Relaxed structures from a DFT study of interstitial H near the interface of SiO2 on Si(110)

They can include metastable forms and reference structures, such as a clean host or a free molecule. Learned potentials proposed many of the starting structures, and made any amorphous part.

A periodic cell (H7O73Si152, charge -1), relaxed in r2SCAN:
232
Lattice="10.8886 0 0 0 11.5491 0 -0.1241 0.8352 31.0585" pbc="T T T"
Si 1.531 4.137 0.461
Si 1.372 7.939 0.505
Si 1.487 0.341 0.577
Si 7.908 2.167 0.634
Si 2.833 6.106 0.63
Si 7.96 6.081 0.639
Si 2.696 9.884 0.647
Si 2.888 2.22 0.734
Si 8.058 9.967 0.837
Si 6.605 0.226 0.873
Si 6.657 4.144 0.851
Si 6.709 8.052 0.851
Si 9.502 2.215 2.419
Si 0.033 4.13 2.386
Si 9.527 6.058 2.435
Si 0.008 0.309 2.472
Si 0.014 7.972 2.485
Si 9.552 9.911 2.622
Si 4.036 6.075 2.664
Si 3.959 9.899 2.653
Si 5.296 0.275 2.771
Si 4.017 2.239 2.772
Si 5.366 4.149 2.769
Si 5.368 8.017 2.753
Si 8.17 2.212 4.428
Si 1.274 4.145 4.444
Si 8.181 6.056 4.435
Si 1.284 0.292 4.486
Si 2.642 6.062 4.538
Si 1.281 7.976 4.493
Si 8.17 9.913 4.541
Si 6.801 0.285 4.558
Si 2.616 2.224 4.606
Si 6.819 4.14 4.575
Si 6.815 7.983 4.578
Si 2.625 9.904 4.556
Si 10.843 0.284 6.435
Si 9.486 2.207 6.398
Si 10.836 4.139 6.4
Si 4.047 6.053 6.441
Si 9.482 6.062 6.411
Si 10.845 7.979 6.443
Si 4.045 9.906 6.448
Si 5.415 0.286 6.464
Si 4.047 2.214 6.475
Si 5.424 4.134 6.473
Si 5.417 7.979 6.474
Si 9.492 9.907 6.476
Si 8.128 2.205 8.338
Si 1.325 4.131 8.333
Si 8.123 6.059 8.346
Si 1.334 0.28 8.359
Si 6.763 0.28 8.39
Si 2.692 2.208 8.392
Si 6.768 4.13 8.396
Si 2.696 6.053 8.369
Si 1.334 7.977 8.366
Si 6.759 7.979 8.407
Si 2.698 9.903 8.386
Si 8.123 9.903 8.39
Si 5.408 0.277 10.315
Si 4.046 2.203 10.318
Si 9.496 2.2 10.26
Si -0.035 4.131 10.264
Si 5.41 4.128 10.319
Si 4.049 6.053 10.302
Si 9.493 6.058 10.266
Si -0.022 7.976 10.301
Si 5.412 7.979 10.34
Si 4.047 9.9 10.328
Si 9.501 9.897 10.3
Si -0.028 11.823 10.288
Si 2.674 2.2 12.229
Si 8.137 2.196 12.189
Si 1.323 4.134 12.197
Si 6.781 4.128 12.233
Si 2.693 6.054 12.223
Si 8.142 6.056 12.199
Si 1.328 7.977 12.247
Si 8.153 9.897 12.229
Si 1.323 11.816 12.227
Si 6.782 11.812 12.225
Si 6.778 7.985 12.269
Si 2.694 9.9 12.263
Si 4.065 2.183 14.124
Si 9.516 2.192 14.093
Si -0.029 4.124 14.125
Si 4.077 6.068 14.132
Si 9.495 6.06 14.121
Si 5.416 11.821 14.144
Si 5.409 4.113 14.152
Si -0.022 7.975 14.189
Si 5.415 7.993 14.21
Si 4.033 9.902 14.219
Si 9.494 9.89 14.168
Si -0.025 11.815 14.161
Si 8.208 2.198 16.026
Si 1.455 4.105 15.96
Si 8.072 6.05 15.992
Si 2.716 6.064 16.034
Si 2.77 2.164 16.069
Si 6.781 4.093 16.061
Si 8.077 9.902 16.054
Si 1.323 11.846 16.105
Si 6.781 11.852 16.056
Si 1.297 7.965 16.16
Si 6.701 7.986 16.198
Si 2.671 9.895 16.18
Si 9.5 5.934 17.815
Si 9.631 2.325 17.93
Si 0.174 4.187 17.866
Si 4.12 2.177 18.016
Si 5.456 4.107 18.023
Si 4.028 5.981 17.979
Si 10.681 7.955 18.014
Si 9.42 9.956 17.956
Si -0.048 11.817 18.042
Si 5.46 11.793 18.004
Si 5.287 7.933 18.177
Si 3.992 9.972 18.171
O 8.58 2.757 19.13
O 8.586 5.511 19.131
H 3.213 2.184 19.204
O 1 4.325 19.303
O 3.088 5.934 19.327
O 8.538 10.085 19.349
O 6.438 11.705 19.326
O 6.369 4.131 19.406
O 0.861 11.606 19.399
O 6.096 7.656 19.603
O 3.133 10.297 19.553
Si 7.956 4.135 19.724
Si 1.9 5.319 20.227
Si 0.277 7.917 20.306
Si 7.439 10.842 20.258
Si 1.765 10.663 20.365
O 1.064 9.262 20.747
O 1.024 6.553 20.791
H 9.837 7.945 20.943
Si 6.121 8.174 21.137
O 6.666 9.698 21.095
O 8.312 4.112 21.272
O 8.101 11.887 21.293
O 2.501 4.503 21.47
O 1.944 11.463 21.741
O 4.639 8.218 21.796
O 7.002 7.197 22.099
O 3.103 2.092 22.369
O 4.957 3.972 22.363
Si 3.363 3.679 22.539
Si 8.746 4.594 22.737
Si 7.718 0.828 22.792
O 6.629 2.014 22.778
O 9.206 6.152 22.786
Si 2.101 0.967 22.961
O 9.982 3.709 23.255
Si 8.132 7.268 23.29
O 0.731 1.682 23.447
Si 6.094 3.407 23.389
Si 4.457 8.34 23.408
O 8.421 8.865 23.439
O 9.055 1.266 23.553
O 7.378 4.374 23.598
O 7.029 11.159 23.56
O 3.208 9.277 23.764
Si 10.228 2.279 23.984
O 4.165 6.856 24.006
O 5.834 8.932 24.04
O 2.946 4.036 24.069
Si 7.248 9.713 24.208
O 2.725 11.75 24.241
O 0.807 9.975 24.704
O 5.351 3.248 24.827
O 7.882 6.832 24.847
Si 2.391 10.245 24.784
Si 3.909 3.782 25.364
Si 3.651 6.692 25.542
O 10.129 2.505 25.588
O 2.06 6.97 25.62
H 0.383 9.902 25.591
O 7.632 9.942 25.759
O 10.336 7.107 25.961
O 4.045 5.22 26.099
Si 8.857 6.451 26.097
H 6.7 0.722 26.236
O 9.081 4.845 26.15
O 3.276 2.663 26.324
O 2.894 10.006 26.31
O 4.426 7.835 26.373
Si 0.873 6.913 26.724
Si 9.466 3.399 26.769
Si 6.8 10.916 26.779
O 5.338 10.284 26.931
Si 4.116 9.27 27.064
H 0.214 9.847 27.134
O 8.112 2.766 27.41
O 0.977 5.452 27.393
O 8.15 7.014 27.431
O 1.39 1.225 27.559
Si 2.664 2.191 27.736
O 1.096 7.916 27.942
O 10.451 3.49 28.055
O 7.462 10.944 28.245
O 9.882 11.973 28.348
O 3.768 1.398 28.621
O 2.186 3.497 28.569
Si 0.824 4.368 28.557
O 3.902 8.914 28.626
Si 0.319 9.236 28.574
O 7.351 4.931 28.692
O 9.536 9.354 28.697
O 5.912 2.814 28.847
Si 7.433 3.335 28.768
Si 7.428 6.53 28.782
Si 0.555 12.072 28.765
O 5.93 7.143 28.87
Si 8.907 10.803 28.931
O 1.149 10.614 29.095
Si 4.785 8.004 29.63
Si 4.808 2.01 29.694
O 8.273 2.911 30.102
O 0.6 4.931 30.062
O 8.301 6.921 30.101
O 0.657 1.388 30.153
O 0.42 8.571 30.206
O 3.795 7.006 30.436
O 8.787 11.06 30.525
O 5.547 0.87 30.566
O 5.539 9.014 30.641
H 3.571 10.755 30.617
O 4.012 2.994 30.704
H 5.582 5.033 30.772

A periodic cell (H7O73Si152, charge +1), relaxed in HSE06:
232
Lattice="10.8886 0 0 0 11.5491 0 -0.1241 0.8352 31.0585" pbc="T T T"
Si 7.901 2.159 0.648
Si 1.516 4.116 0.577
Si 7.951 6.072 0.645
Si 1.539 0.337 0.685
Si 2.862 6.064 0.7
Si 1.439 7.922 0.689
Si 2.917 2.232 0.812
Si 2.74 9.879 0.754
Si 8.053 9.931 0.82
Si 6.604 0.208 0.857
Si 6.657 4.135 0.876
Si 6.684 8.03 0.862
Si 9.49 2.207 2.445
Si -0.001 0.307 2.512
Si 0.016 4.123 2.458
Si 9.51 6.046 2.458
Si 10.874 7.964 2.557
Si 9.535 9.914 2.627
Si 4.069 6.053 2.716
Si 4.005 9.887 2.734
Si 5.347 0.256 2.796
Si 4.07 2.222 2.821
Si 5.403 4.137 2.815
Si 5.392 7.997 2.79
Si 1.295 0.287 4.519
Si 8.185 2.204 4.466
Si 1.286 4.134 4.488
Si 8.193 6.051 4.472
Si 1.293 7.969 4.539
Si 6.825 0.277 4.598
Si 2.634 2.213 4.632
Si 6.843 4.132 4.621
Si 2.65 6.052 4.571
Si 6.834 7.976 4.614
Si 2.632 9.9 4.602
Si 8.184 9.906 4.57
Si 9.504 2.203 6.429
Si 10.852 4.132 6.438
Si 9.502 6.057 6.439
Si 5.425 0.282 6.493
Si 10.857 0.281 6.465
Si 4.061 2.209 6.503
Si 5.433 4.13 6.503
Si 4.06 6.05 6.468
Si 5.426 7.976 6.501
Si 10.858 7.974 6.482
Si 4.058 9.903 6.485
Si 9.512 9.903 6.5
Si 1.352 0.279 8.383
Si 6.778 0.279 8.412
Si 2.706 2.206 8.415
Si 8.138 2.204 8.358
Si 1.344 4.13 8.361
Si 6.782 4.129 8.42
Si 2.71 6.052 8.393
Si 8.135 6.057 8.366
Si 1.353 7.976 8.394
Si 6.775 7.978 8.427
Si 2.711 9.902 8.416
Si 8.135 9.902 8.407
Si 5.422 0.277 10.334
Si 4.064 2.204 10.335
Si 9.511 2.201 10.275
Si -0.023 4.132 10.28
Si 5.423 4.129 10.338
Si 4.067 6.054 10.318
Si 9.509 6.059 10.28
Si -0.011 7.978 10.318
Si 4.065 9.901 10.347
Si 9.517 9.899 10.312
Si -0.017 11.825 10.303
Si 5.426 7.98 10.355
Si 2.685 2.202 12.236
Si 8.15 2.198 12.197
Si 1.338 4.136 12.204
Si 6.799 4.13 12.243
Si 2.704 6.057 12.23
Si 8.155 6.059 12.208
Si 8.168 9.9 12.238
Si 1.338 11.818 12.234
Si 6.8 11.814 12.238
Si 1.344 7.981 12.257
Si 6.797 7.988 12.275
Si 2.705 9.903 12.273
Si 4.082 2.186 14.123
Si 9.532 2.194 14.094
Si -0.017 4.127 14.124
Si 4.095 6.073 14.13
Si 9.512 6.064 14.124
Si 5.42 4.117 14.152
Si -0.008 7.979 14.192
Si 5.427 7.998 14.204
Si 4.05 9.906 14.22
Si 9.511 9.894 14.173
Si -0.011 11.819 14.163
Si 5.429 11.824 14.15
Si 1.48 4.107 15.944
Si 8.217 2.2 16.019
Si 2.734 6.067 16.028
Si 8.078 6.057 15.984
Si 2.792 2.167 16.066
Si 6.798 4.095 16.053
Si 8.085 9.909 16.051
Si 1.346 11.852 16.096
Si 6.79 11.856 16.064
Si 1.319 7.969 16.154
Si 6.713 7.993 16.186
Si 2.686 9.902 16.173
Si 0.184 4.196 17.832
Si 9.511 5.937 17.798
Si 9.653 2.329 17.905
Si 9.431 9.971 17.947
Si 4.144 2.187 18.011
Si 5.487 4.109 18.017
Si 4.054 5.979 17.964
Si 10.684 7.965 17.99
Si -0.03 11.825 18.021
Si 5.474 11.799 18.018
Si 5.29 7.945 18.151
Si 3.996 9.981 18.167
O 8.623 2.748 19.126
O 8.625 5.502 19.13
H 3.235 2.2 19.195
O 1.002 4.342 19.273
O 3.115 5.927 19.313
O 6.408 4.124 19.397
O 8.569 10.118 19.354
O 0.86 11.615 19.396
O 6.445 11.709 19.351
O 6.107 7.684 19.581
O 3.12 10.281 19.551
Si 7.995 4.125 19.703
Si 1.905 5.331 20.183
Si 0.28 7.916 20.27
Si 1.752 10.655 20.343
Si 7.462 10.853 20.26
O 1.05 6.569 20.766
O 1.037 9.269 20.759
H 9.85 7.921 20.931
Si 6.139 8.188 21.105
O 6.703 9.701 21.106
O 8.36 4.09 21.261
O 8.121 11.88 21.331
O 2.481 4.505 21.439
O 4.662 8.222 21.785
O 1.905 11.438 21.751
O 7.007 7.204 22.079
O 4.934 3.937 22.332
O 3.049 2.092 22.354
Si 3.336 3.676 22.486
Si 8.73 4.585 22.725
Si 7.705 0.81 22.813
O 6.613 1.989 22.799
O 9.197 6.138 22.811
Si 2.06 0.965 22.933
O 9.933 3.704 23.339
Si 8.112 7.253 23.274
Si 6.075 3.396 23.353
Si 4.473 8.333 23.384
O 0.685 1.657 23.462
O 8.443 8.843 23.462
O 7.342 4.377 23.556
O 7.021 11.137 23.581
O 9.007 1.26 23.652
O 3.255 9.309 23.751
Si 10.2 2.267 24.01
O 2.929 4.05 24.024
O 4.099 6.873 23.996
O 5.847 8.887 24.049
H 0.41 9.59 23.955
Si 7.247 9.685 24.201
O 2.662 11.776 24.249
O 5.338 3.264 24.806
O 7.815 6.82 24.831
O 0.84 9.892 24.755
Si 2.418 10.251 24.755
Si 3.903 3.821 25.294
Si 3.589 6.701 25.523
O 1.986 6.915 25.636
O 10.215 2.479 25.665
O 7.613 9.914 25.759
O 10.256 7.135 25.923
O 9.06 4.851 26.106
O 4.005 5.233 26.072
Si 8.787 6.456 26.071
H 6.661 12.244 26.244
O 3.238 2.705 26.274
O 2.898 10.069 26.294
O 4.333 7.846 26.368
Si 0.781 7.062 26.694
H 0.684 1.643 26.799
Si 9.45 3.445 26.769
Si 6.78 10.883 26.765
O 5.334 10.249 26.992
Si 4.076 9.275 27.075
O 8.128 2.785 27.429
O 8.108 6.989 27.431
O 1.303 1.381 27.525
O 1.018 8.335 27.647
Si 2.705 2.394 27.73
O 0.829 5.813 27.706
O 10.487 3.594 28.01
O 7.503 10.916 28.21
O 9.878 12.06 28.395
O 2.154 3.688 28.472
O 9.717 9.469 28.499
O 3.657 1.49 28.638
Si 0.765 4.525 28.633
O 3.846 8.898 28.632
O 7.292 4.923 28.696
O 5.884 2.777 28.824
Si 7.4 3.332 28.78
Si 7.374 6.521 28.786
Si 0.388 9.196 28.832
Si 0.52 12.105 28.849
O 5.879 7.137 28.863
O 1.158 10.645 28.862
Si 8.924 10.816 28.902
Si 4.742 7.992 29.642
Si 4.769 2.041 29.721
O 8.246 2.907 30.099
O 8.265 6.935 30.085
O 0.782 1.371 30.181
O 0.559 4.869 30.185
O 0.52 8.564 30.3
O 3.739 7.002 30.438
O 8.836 10.899 30.498
O 5.478 0.885 30.579
O 3.964 3.043 30.689
O 5.506 8.986 30.652
H 3.534 10.719 30.652
H 5.569 5.025 30.805

A periodic cell (H7O73Si152, net moment 1 μB), relaxed in HSE06:
232
Lattice="10.8886 0 0 0 11.5491 0 -0.1241 0.8352 31.0585" pbc="T T T"
Si 1.525 4.094 0.552
Si 1.521 0.321 0.658
Si 7.932 2.166 0.657
Si 2.866 6.047 0.697
Si 7.96 6.089 0.652
Si 1.444 7.902 0.683
Si 2.733 9.87 0.738
Si 2.919 2.209 0.8
Si 8.056 9.932 0.826
Si 6.624 0.222 0.857
Si 6.679 4.139 0.871
Si 6.681 8.036 0.874
Si 0.03 4.12 2.447
Si 0.015 0.301 2.516
Si 9.508 2.204 2.456
Si 9.522 6.044 2.46
Si -0.005 7.962 2.556
Si 9.543 9.912 2.63
Si 4.072 6.043 2.714
Si 3.999 9.886 2.72
Si 5.349 0.254 2.788
Si 4.066 2.215 2.814
Si 5.409 4.128 2.804
Si 5.382 7.995 2.792
Si 1.298 0.285 4.521
Si 8.189 2.199 4.465
Si 1.289 4.131 4.483
Si 8.195 6.047 4.466
Si 1.3 7.967 4.535
Si 6.825 0.273 4.591
Si 2.638 2.211 4.63
Si 6.844 4.127 4.614
Si 2.655 6.047 4.567
Si 6.834 7.972 4.609
Si 2.637 9.9 4.597
Si 8.186 9.902 4.565
Si 9.504 2.199 6.427
Si 10.852 4.129 6.431
Si 9.502 6.054 6.432
Si 5.427 0.279 6.486
Si 10.858 0.278 6.463
Si 4.062 2.207 6.498
Si 5.435 4.127 6.496
Si 4.062 6.046 6.464
Si 5.428 7.972 6.496
Si 10.859 7.971 6.475
Si 4.061 9.9 6.479
Si 9.512 9.899 6.495
Si 1.35 0.276 8.379
Si 6.778 0.277 8.405
Si 2.705 2.204 8.408
Si 8.138 2.202 8.354
Si 1.342 4.127 8.354
Si 6.781 4.127 8.412
Si 2.709 6.049 8.387
Si 8.135 6.055 8.358
Si 1.351 7.973 8.388
Si 6.774 7.976 8.422
Si 2.711 9.9 8.408
Si 8.135 9.899 8.401
Si 4.06 2.202 10.326
Si 9.508 2.199 10.27
Si -0.025 4.13 10.273
Si 5.42 4.127 10.327
Si 4.064 6.052 10.312
Si 9.507 6.057 10.271
Si -0.013 7.976 10.311
Si 5.423 7.977 10.348
Si 4.062 9.899 10.34
Si 9.513 9.896 10.306
Si -0.02 11.823 10.297
Si 5.419 11.825 10.323
Si 2.681 2.2 12.227
Si 8.145 2.197 12.191
Si 1.334 4.135 12.199
Si 6.793 4.129 12.232
Si 2.7 6.056 12.224
Si 8.15 6.058 12.196
Si 1.34 7.979 12.249
Si 8.162 9.897 12.229
Si 1.334 11.816 12.228
Si 6.794 11.813 12.227
Si 6.791 7.986 12.27
Si 2.702 9.901 12.265
Si 4.075 2.184 14.113
Si 9.527 2.194 14.087
Si -0.023 4.127 14.117
Si 5.413 4.116 14.139
Si 4.087 6.072 14.126
Si 9.507 6.064 14.109
Si 5.423 11.823 14.137
Si -0.015 7.979 14.182
Si 5.421 7.997 14.2
Si 4.042 9.905 14.214
Si 9.504 9.891 14.162
Si -0.019 11.816 14.153
Si 1.468 4.108 15.941
Si 8.214 2.202 16.013
Si 6.793 4.096 16.034
Si 2.72 6.07 16.021
Si 8.075 6.056 15.967
Si 8.081 9.907 16.041
Si 6.79 11.856 16.043
Si 2.777 2.165 16.051
Si 1.303 7.97 16.148
Si 1.332 11.85 16.088
Si 6.707 7.99 16.182
Si 2.674 9.9 16.164
Si 0.18 4.197 17.838
Si 9.505 5.94 17.782
Si 9.642 2.334 17.908
Si 9.422 9.968 17.941
Si 4.131 2.182 17.988
Si 5.467 4.107 17.985
Si 4.038 5.977 17.957
Si 10.678 7.964 17.992
Si -0.042 11.827 18.018
Si 5.465 11.797 17.986
Si 5.283 7.939 18.151
Si 3.993 9.98 18.151
O 8.609 2.765 19.121
O 8.592 5.513 19.093
H 3.23 2.195 19.177
O 0.999 4.34 19.275
O 3.113 5.908 19.312
O 8.546 10.108 19.335
O 6.435 11.708 19.313
O 6.381 4.124 19.363
O 0.865 11.62 19.376
O 3.135 10.309 19.532
O 6.094 7.671 19.577
Si 7.964 4.142 19.685
Si 1.905 5.322 20.196
Si 7.438 10.85 20.238
Si 0.288 7.923 20.277
Si 1.765 10.672 20.334
O 1.066 9.273 20.714
O 1.05 6.569 20.757
H 9.859 7.942 20.934
Si 6.13 8.181 21.105
O 6.668 9.704 21.076
O 8.293 4.144 21.239
O 8.087 11.888 21.293
O 2.475 4.502 21.453
O 1.927 11.465 21.721
O 4.656 8.201 21.785
O 7.018 7.217 22.072
O 4.927 3.958 22.34
O 3.055 2.098 22.373
Si 3.333 3.681 22.517
Si 8.715 4.607 22.704
Si 7.686 0.824 22.78
O 6.604 2.01 22.768
O 9.194 6.156 22.796
Si 2.049 0.97 22.935
O 9.938 3.707 23.225
Si 8.126 7.282 23.273
O 0.669 1.665 23.425
Si 6.07 3.409 23.359
Si 4.473 8.325 23.388
O 8.431 8.877 23.438
O 9.007 1.262 23.577
O 7.345 4.384 23.56
O 6.997 11.155 23.551
O 3.272 9.316 23.739
Si 10.181 2.292 23.961
O 4.11 6.867 24.002
O 5.851 8.89 24.037
O 2.933 4.051 24.05
Si 7.237 9.709 24.185
O 2.633 11.765 24.246
O 0.881 9.764 24.57
Si 2.415 10.236 24.744
O 5.338 3.256 24.805
O 7.845 6.859 24.831
H 0.182 10.169 25.087
Si 3.9 3.792 25.332
Si 3.61 6.686 25.536
O 10.104 2.543 25.569
O 2.012 6.916 25.656
O 7.615 9.947 25.738
H 9.968 11.336 25.886
O 10.281 7.13 25.954
O 9.029 4.876 26.124
O 4.031 5.222 26.081
Si 8.8 6.475 26.085
H 6.66 0.71 26.276
O 3.261 2.681 26.299
O 2.911 10.043 26.28
O 4.366 7.834 26.37
Si 9.46 3.452 26.747
Si 0.811 7.054 26.72
Si 6.787 10.892 26.779
O 5.347 10.239 26.99
Si 4.089 9.264 27.069
O 8.15 2.796 27.448
O 8.108 7.034 27.431
O 1.384 1.316 27.613
Si 2.66 2.297 27.734
O 0.894 5.818 27.738
O 1.021 8.349 27.654
O 10.5 3.623 27.975
O 7.519 10.894 28.216
O 9.891 12.04 28.406
O 2.189 3.653 28.484
O 9.712 9.443 28.521
O 3.756 1.511 28.63
Si 0.811 4.488 28.614
O 3.862 8.886 28.63
O 7.391 4.953 28.739
Si 7.467 3.358 28.806
Si 7.409 6.55 28.797
Si 0.569 12.132 28.795
O 5.946 2.847 28.891
O 5.897 7.125 28.883
Si 0.388 9.19 28.859
O 1.138 10.623 28.945
Si 8.948 10.815 28.91
Si 4.754 7.986 29.643
Si 4.809 2.071 29.717
O 8.313 2.922 30.129
O 8.282 6.992 30.101
O 0.705 1.334 30.219
O 0.572 4.842 30.174
O 0.515 8.506 30.312
O 3.753 6.999 30.447
O 8.828 10.877 30.51
O 5.519 0.904 30.578
O 4.001 3.042 30.725
O 5.512 8.983 30.659
H 3.551 10.711 30.656
H 5.591 5.027 30.803

A periodic cell (H7O73Si152, charge -1), relaxed in HSE06:
232
Lattice="10.8886 0 0 0 11.5491 0 -0.1241 0.8352 31.0585" pbc="T T T"
Si 1.438 4.106 0.508
Si 1.44 0.331 0.638
Si 7.861 2.221 0.698
Si 2.799 6.065 0.661
Si 7.891 6.154 0.664
Si 1.386 7.924 0.688
Si 2.672 9.894 0.741
Si 2.815 2.226 0.826
Si 8.003 9.971 0.804
Si 6.571 0.263 0.862
Si 6.613 4.196 0.89
Si 6.605 8.093 0.88
Si 10.863 4.151 2.435
Si 10.84 0.319 2.51
Si 9.455 2.232 2.473
Si 9.462 6.073 2.466
Si 10.829 7.986 2.563
Si 9.482 9.932 2.621
Si 4.009 6.06 2.692
Si 3.943 9.909 2.722
Si 5.296 0.273 2.793
Si 4.007 2.234 2.819
Si 5.349 4.153 2.82
Si 5.319 8.016 2.8
Si 1.25 0.3 4.513
Si 8.145 2.215 4.479
Si 1.245 4.147 4.472
Si 8.148 6.06 4.474
Si 1.255 7.983 4.537
Si 6.78 0.287 4.592
Si 2.592 2.225 4.639
Si 6.797 4.14 4.622
Si 2.611 6.063 4.56
Si 6.785 7.984 4.609
Si 2.59 9.916 4.601
Si 8.138 9.913 4.563
Si 9.471 2.205 6.433
Si 10.822 4.135 6.429
Si 9.468 6.058 6.434
Si 5.395 0.284 6.491
Si 10.824 0.283 6.462
Si 4.027 2.211 6.503
Si 5.401 4.132 6.507
Si 4.027 6.051 6.457
Si 5.395 7.976 6.501
Si 10.826 7.976 6.479
Si 4.027 9.906 6.475
Si 9.477 9.903 6.49
Si 1.327 0.271 8.375
Si 6.758 0.272 8.406
Si 2.683 2.199 8.416
Si 8.118 2.198 8.365
Si 1.321 4.122 8.351
Si 6.759 4.122 8.418
Si 2.688 6.045 8.386
Si 8.115 6.049 8.364
Si 1.329 7.969 8.387
Si 6.754 7.971 8.421
Si 2.689 9.895 8.405
Si 8.115 9.895 8.403
Si 4.052 2.187 10.329
Si 9.499 2.186 10.277
Si -0.032 4.116 10.277
Si 5.411 4.113 10.338
Si 4.055 6.039 10.307
Si 9.497 6.042 10.274
Si -0.022 7.961 10.316
Si 4.054 9.885 10.328
Si 9.504 9.883 10.306
Si -0.028 11.809 10.3
Si 5.412 11.811 10.329
Si 5.416 7.963 10.351
Si 2.688 2.176 12.235
Si 8.148 2.176 12.204
Si 1.34 4.11 12.198
Si 6.793 4.105 12.241
Si 2.705 6.032 12.225
Si 8.153 6.032 12.202
Si 1.343 7.955 12.25
Si 8.166 9.875 12.236
Si 1.338 11.794 12.226
Si 6.798 11.791 12.23
Si 6.796 7.962 12.269
Si 2.706 9.878 12.252
Si 4.088 2.153 14.121
Si 9.538 2.164 14.099
Si -0.004 4.091 14.121
Si 4.102 6.038 14.122
Si 9.524 6.025 14.109
Si 5.44 11.793 14.146
Si 5.431 4.082 14.159
Si -0.002 7.943 14.187
Si 5.442 7.961 14.204
Si 4.062 9.871 14.185
Si 9.522 9.862 14.164
Si -0.004 11.789 14.155
Si 1.488 4.071 15.948
Si 8.249 2.162 16.042
Si 2.747 6.029 16.019
Si 8.117 6.001 15.977
Si 8.114 9.87 16.048
Si 2.801 2.129 16.064
Si 6.817 4.051 16.058
Si 2.693 9.856 16.115
Si 1.353 11.812 16.087
Si 6.817 11.818 16.052
Si 1.322 7.926 16.15
Si 6.762 7.939 16.171
Si 9.54 5.891 17.807
Si 0.224 4.153 17.865
Si 4.085 5.936 17.947
Si 4.161 2.129 18.006
Si 9.684 2.29 17.952
Si 5.506 4.055 18.029
Si 10.708 7.919 18.009
Si 9.446 9.925 17.962
Si 5.49 11.74 17.993
Si -0.002 11.77 18.035
Si 5.354 7.878 18.126
Si 4.054 9.884 18.055
O 8.645 2.733 19.146
O 8.619 5.473 19.108
H 3.25 2.133 19.186
O 1.084 4.295 19.272
O 3.127 5.943 19.272
O 8.559 10.072 19.338
O 0.953 11.521 19.341
O 6.448 11.647 19.319
O 6.428 4.081 19.396
O 3.146 10.072 19.404
O 6.111 7.651 19.581
Si 8.012 4.106 19.747
Si 1.984 5.284 20.2
Si 0.326 7.854 20.299
Si 1.863 10.551 20.276
Si 7.469 10.827 20.271
O 1.087 9.212 20.735
O 1.093 6.501 20.776
H 9.89 7.86 20.939
Si 6.146 8.153 21.12
O 6.71 9.664 21.093
O 8.373 4.127 21.285
O 8.127 11.876 21.284
O 2.658 4.478 21.399
O 2.28 11.347 21.579
O 4.664 8.2 21.782
O 7.021 7.164 22.072
O 3.218 2.043 22.281
O 5.078 3.896 22.36
Si 3.477 3.612 22.476
Si 2.076 0.958 22.705
O 0.627 1.594 22.711
Si 7.895 0.801 22.833
Si 8.845 4.536 22.775
O 9.236 6.128 22.844
O 6.787 1.981 22.882
O 10.084 3.679 23.258
Si 8.121 7.214 23.285
Si 6.201 3.372 23.424
Si 4.466 8.369 23.384
O 8.459 8.803 23.44
O 9.263 1.146 23.528
O 7.452 4.374 23.614
O 7.14 11.125 23.555
O 3.268 9.367 23.73
Si 10.468 2.22 23.993
O 3.025 4.001 23.99
O 4.058 6.919 23.998
O 5.861 8.911 24.009
O 2.511 11.824 24.136
Si 7.288 9.676 24.181
H 0.454 9.061 24.559
O 0.784 9.957 24.551
Si 2.353 10.314 24.676
O 7.788 6.846 24.848
H 0.784 2.26 24.857
O 5.41 3.278 24.852
Si 3.94 3.79 25.31
O 9.57 2.519 25.499
Si 3.551 6.707 25.522
O 1.941 6.92 25.656
O 7.61 9.875 25.754
O 3.989 5.242 26.046
O 10.225 7.187 25.955
Si 8.736 6.522 26.12
O 2.854 10.102 26.222
H 6.708 12.237 26.221
O 3.297 2.699 26.303
O 8.951 4.952 26.277
O 4.275 7.861 26.38
Si 9.277 3.428 26.731
Si 0.746 7.034 26.736
Si 6.78 10.872 26.736
O 5.307 10.273 26.918
Si 4.028 9.327 27.02
O 7.975 2.868 27.537
O 8.046 7.139 27.452
O 1.373 1.3 27.587
Si 2.629 2.307 27.702
O 0.773 5.78 27.723
O 0.993 8.311 27.692
O 10.411 3.538 27.929
O 7.464 10.871 28.206
O 9.848 12.037 28.38
O 2.109 3.648 28.451
O 9.67 9.443 28.524
O 3.716 1.545 28.641
Si 0.694 4.425 28.567
O 3.817 8.991 28.603
O 7.33 5.063 28.836
Si 7.356 6.657 28.815
Si 0.528 12.134 28.753
Si 7.369 3.467 28.882
O 5.842 7.225 28.896
Si 0.343 9.195 28.855
O 1.096 10.626 28.937
Si 8.901 10.82 28.882
O 5.839 2.998 29.01
Si 4.677 8.076 29.625
Si 4.726 2.124 29.747
O 0.482 4.798 30.144
O 8.224 7.109 30.127
O 0.656 1.333 30.191
O 8.245 3.003 30.182
O 0.453 8.532 30.326
O 3.667 7.072 30.408
O 8.77 10.9 30.491
O 5.458 0.956 30.594
O 5.413 9.046 30.688
H 3.488 10.745 30.659
O 3.893 3.062 30.762
H 5.501 5.071 30.844
